Relaxed structures: Cmcm ScGe(001) on I4/mmm Ba3In2O6(001)

4 cells of ScGe(001) on 5 of Ba3In2O6(001), with [100] along [010]; the film is strained by +4.6% and +4.2% in the plane and −2.2% along its normal. The learned potential PET-MAD placed the film on the substrate, for up to three pairs of terminations. DFT then relaxed up to 6 Å on each side of the interface, with the rest of the substrate held and the rest of the film rigid, and the same atoms of each slab alone.

The interface (45 Ba, 28 Ge, 30 In, 90 O and 28 Sc atoms), relaxed in r2SCAN+rVV10:
221
Lattice="4.1927 0 0 0 20.9636 0 0 0 57.6" pbc="T T F"
O 2.092 2.101 6.942
O 2.092 6.294 6.942
O 2.092 10.487 6.942
O 2.092 14.679 6.942
O 2.092 18.872 6.942
Ba 0.002 4.19 7.263
Ba 0.002 8.383 7.263
Ba 0.002 12.575 7.263
Ba 0.002 16.768 7.263
Ba 0.002 20.961 7.263
In 2.096 2.098 9.001
In 2.096 6.29 9.001
In 2.096 10.483 9.001
In 2.096 14.676 9.001
In 2.096 18.869 9.001
O 2.096 0.001 9.402
O 4.192 2.096 9.399
O 2.096 4.193 9.402
O 4.192 6.288 9.399
O 2.096 8.386 9.402
O 4.192 10.481 9.399
O 2.096 12.579 9.402
O 4.192 14.674 9.399
O 2.096 16.771 9.402
O 4.192 18.866 9.399
Ba 4.192 -0.001 11.21
Ba 4.192 4.191 11.21
Ba 4.192 8.384 11.21
Ba 4.192 12.577 11.21
Ba 4.192 16.77 11.21
O 2.096 0 13.024
O 0 2.096 13.024
O 2.096 4.193 13.024
O 0 6.289 13.024
O 2.096 8.386 13.024
O 0 10.482 13.024
O 2.096 12.578 13.024
O 0 14.674 13.024
O 2.096 16.771 13.024
O 0 18.867 13.024
In 2.096 2.096 13.418
In 2.096 6.289 13.418
In 2.096 10.482 13.418
In 2.096 14.674 13.418
In 2.096 18.867 13.418
Ba 0 0 15.162
Ba 0 4.193 15.162
Ba 0 8.386 15.162
Ba 0 12.578 15.162
Ba 0 16.771 15.162
O 2.096 2.096 15.5
O 2.096 6.289 15.5
O 2.096 10.482 15.5
O 2.096 14.674 15.5
O 2.096 18.867 15.5
O 0 0 17.708
O 0 4.193 17.708
O 0 8.386 17.708
O 0 12.578 17.708
O 0 16.771 17.708
Ba 2.096 2.096 18.046
Ba 2.096 6.289 18.046
Ba 2.096 10.482 18.046
Ba 2.096 14.674 18.046
Ba 2.096 18.867 18.046
In 0 0 19.79
In 0 4.193 19.79
In 0 8.385 19.79
In 0 12.578 19.79
In 0 16.771 19.79
O 2.096 0 20.184
O 0 2.096 20.184
O 2.096 4.193 20.184
O 0 6.289 20.184
O 2.096 8.386 20.184
O 0 10.482 20.184
O 2.096 12.578 20.184
O 0 14.674 20.184
O 2.096 16.771 20.184
O 0 18.867 20.184
Ba 2.096 2.096 21.99
Ba 2.096 6.289 21.99
Ba 2.096 10.482 21.99
Ba 2.096 14.674 21.99
Ba 2.096 18.867 21.99
O 2.096 0 23.796
O 0 2.096 23.796
O 2.096 4.193 23.796
O 0 6.289 23.796
O 2.096 8.386 23.796
O 0 10.482 23.796
O 2.096 12.578 23.796
O 0 14.674 23.796
O 2.096 16.771 23.796
O 0 18.867 23.796
In 0 0 24.19
In 0 4.193 24.19
In 0 8.386 24.19
In 0 12.578 24.19
In 0 16.771 24.19
Ba 2.096 2.096 25.934
Ba 2.096 6.289 25.934
Ba 2.096 10.482 25.934
Ba 2.096 14.674 25.934
Ba 2.096 18.867 25.934
O 0 0 26.272
O 0 4.193 26.272
O 0 8.385 26.272
O 0 12.578 26.272
O 0 16.771 26.272
O 2.096 2.096 28.48
O 2.096 6.289 28.48
O 2.096 10.482 28.48
O 2.096 14.674 28.48
O 2.096 18.867 28.48
Ba 0 0 28.818
Ba 0 4.193 28.818
Ba 0 8.386 28.818
Ba 0 12.578 28.818
Ba 0 16.771 28.818
In 2.096 2.096 30.562
In 2.096 6.289 30.562
In 2.096 10.482 30.562
In 2.096 14.674 30.562
In 2.096 18.867 30.562
O 2.096 0 30.957
O 0 2.096 30.957
O 2.096 4.193 30.957
O 0 6.289 30.957
O 2.096 8.386 30.957
O 0 10.482 30.957
O 2.096 12.578 30.957
O 0 14.674 30.957
O 2.096 16.771 30.957
O 0 18.867 30.957
Ba 4.19 4.164 32.63
Ba 0.012 8.425 32.637
Ba 0.007 0.004 32.734
Ba 0.002 12.56 32.73
Ba 0.003 16.766 32.743
O 0.024 6.303 34.33
O 2.107 8.399 34.332
O 2.089 4.196 34.396
In 2.121 6.313 34.546
O 4.135 2.128 34.705
O 4.139 14.64 34.682
O 0.086 18.898 34.682
O 0.062 10.449 34.752
O 2.088 12.468 34.772
O 2.084 0.078 34.858
O 2.134 16.751 34.892
In 2.036 2.212 34.992
In 2.158 10.342 34.984
In 2.039 14.593 35.024
In 2.188 18.905 35.063
Ba 4.117 4.468 36.379
Ba 0.147 8.033 36.547
Ba 4.189 0.18 36.584
O 2.162 6.368 36.612
Ba 4.112 12.415 36.582
Ba 0.066 16.759 36.604
O 2.465 9.969 37.135
O 1.8 2.554 37.191
O 1.677 14.362 37.221
O 2.615 18.909 37.271
Sc 2.732 9.991 39.05
Sc 1.552 2.981 39.103
Sc 1.421 14.423 39.169
Sc 2.84 19.13 39.217
Ge 3.316 5.14 39.433
Ge 0.986 0.21 39.581
Ge 3.356 16.292 39.625
Ge 0.737 11.604 39.706
Sc 1.135 6.024 41.181
Ge 0.869 9.383 41.166
Sc 3.132 0.888 41.432
Ge 3.304 3.693 41.4
Ge 3.25 14.574 41.418
Ge 0.975 19.584 41.436
Sc 1.129 16.824 41.516
Sc 3.01 11.785 41.622
Sc 3.099 8.704 43.133
Ge 3.176 5.727 43.163
Ge 1.056 0.461 43.286
Sc 1.102 3.324 43.306
Ge 0.992 10.981 43.293
Sc 1.061 13.939 43.282
Ge 3.168 16.26 43.319
Sc 3.137 19.103 43.325
Sc 3.148 0.989 45.124
Ge 3.145 3.853 45.126
Sc 1.051 6.229 45.124
Ge 1.048 9.094 45.126
Sc 3.148 11.47 45.124
Ge 3.145 14.335 45.126
Sc 1.051 16.711 45.124
Ge 1.048 19.576 45.126
Sc 1.049 3.361 46.938
Sc 3.146 8.602 46.938
Sc 1.049 13.843 46.938
Sc 3.146 19.084 46.938
Ge 1.052 0.499 46.954
Ge 3.148 5.74 46.954
Ge 1.052 10.981 46.954
Ge 3.148 16.222 46.954
Ge 3.146 3.816 48.785
Ge 1.049 9.057 48.785
Ge 3.146 14.298 48.785
Ge 1.049 19.539 48.785
Sc 3.149 0.903 48.854
Sc 1.052 6.144 48.854
Sc 3.149 11.385 48.854
Sc 1.052 16.625 48.854
Sc 1.05 3.436 50.558
Sc 3.146 8.677 50.558
Sc 1.05 13.917 50.558
Sc 3.146 19.158 50.558
Ge 1.051 0.165 50.757
Ge 3.147 5.405 50.757
Ge 1.051 10.646 50.757
Ge 3.147 15.887 50.757

The strained slab of Cmcm ScGe(001) alone (28 Ge and 28 Sc atoms), relaxed in r2SCAN+rVV10:
56
Lattice="4.1927 0 0 0 20.9636 0 0 0 25.6" pbc="T T F"
Ge 1.067 0.186 7.095
Ge 3.163 5.427 7.095
Ge 1.067 10.667 7.095
Ge 3.163 15.908 7.095
Sc 1.067 3.483 7.32
Sc 3.163 8.724 7.32
Sc 1.067 13.965 7.32
Sc 3.163 19.206 7.32
Sc 3.163 0.985 9.034
Sc 1.067 6.226 9.034
Sc 3.163 11.467 9.034
Sc 1.067 16.708 9.034
Ge 3.163 3.883 9.097
Ge 1.066 9.124 9.097
Ge 3.163 14.365 9.097
Ge 1.066 19.606 9.097
Ge 1.067 0.542 10.941
Ge 3.164 5.783 10.941
Ge 1.067 11.024 10.941
Ge 3.164 16.265 10.941
Sc 1.066 3.386 10.951
Sc 3.163 8.627 10.951
Sc 1.066 13.868 10.951
Sc 3.163 19.109 10.951
Sc 3.164 1.013 12.801
Ge 3.161 3.877 12.802
Sc 1.068 6.254 12.801
Ge 1.065 9.118 12.802
Sc 3.164 11.495 12.801
Ge 3.161 14.359 12.802
Sc 1.068 16.735 12.801
Ge 1.065 19.6 12.802
Ge 1.068 0.524 14.631
Sc 1.066 3.385 14.614
Ge 3.164 5.765 14.631
Sc 3.162 8.626 14.614
Ge 1.068 11.006 14.631
Sc 1.066 13.867 14.614
Ge 3.164 16.247 14.631
Sc 3.162 19.108 14.614
Sc 3.165 0.927 16.53
Ge 3.162 3.84 16.462
Sc 1.069 6.168 16.53
Ge 1.066 9.081 16.462
Sc 3.165 11.409 16.53
Ge 3.162 14.322 16.462
Sc 1.069 16.65 16.53
Ge 1.066 19.563 16.462
Sc 1.066 3.46 18.235
Sc 3.163 8.701 18.235
Sc 1.066 13.942 18.235
Sc 3.163 19.183 18.235
Ge 1.067 0.189 18.434
Ge 3.164 5.43 18.434
Ge 1.067 10.671 18.434
Ge 3.164 15.912 18.434
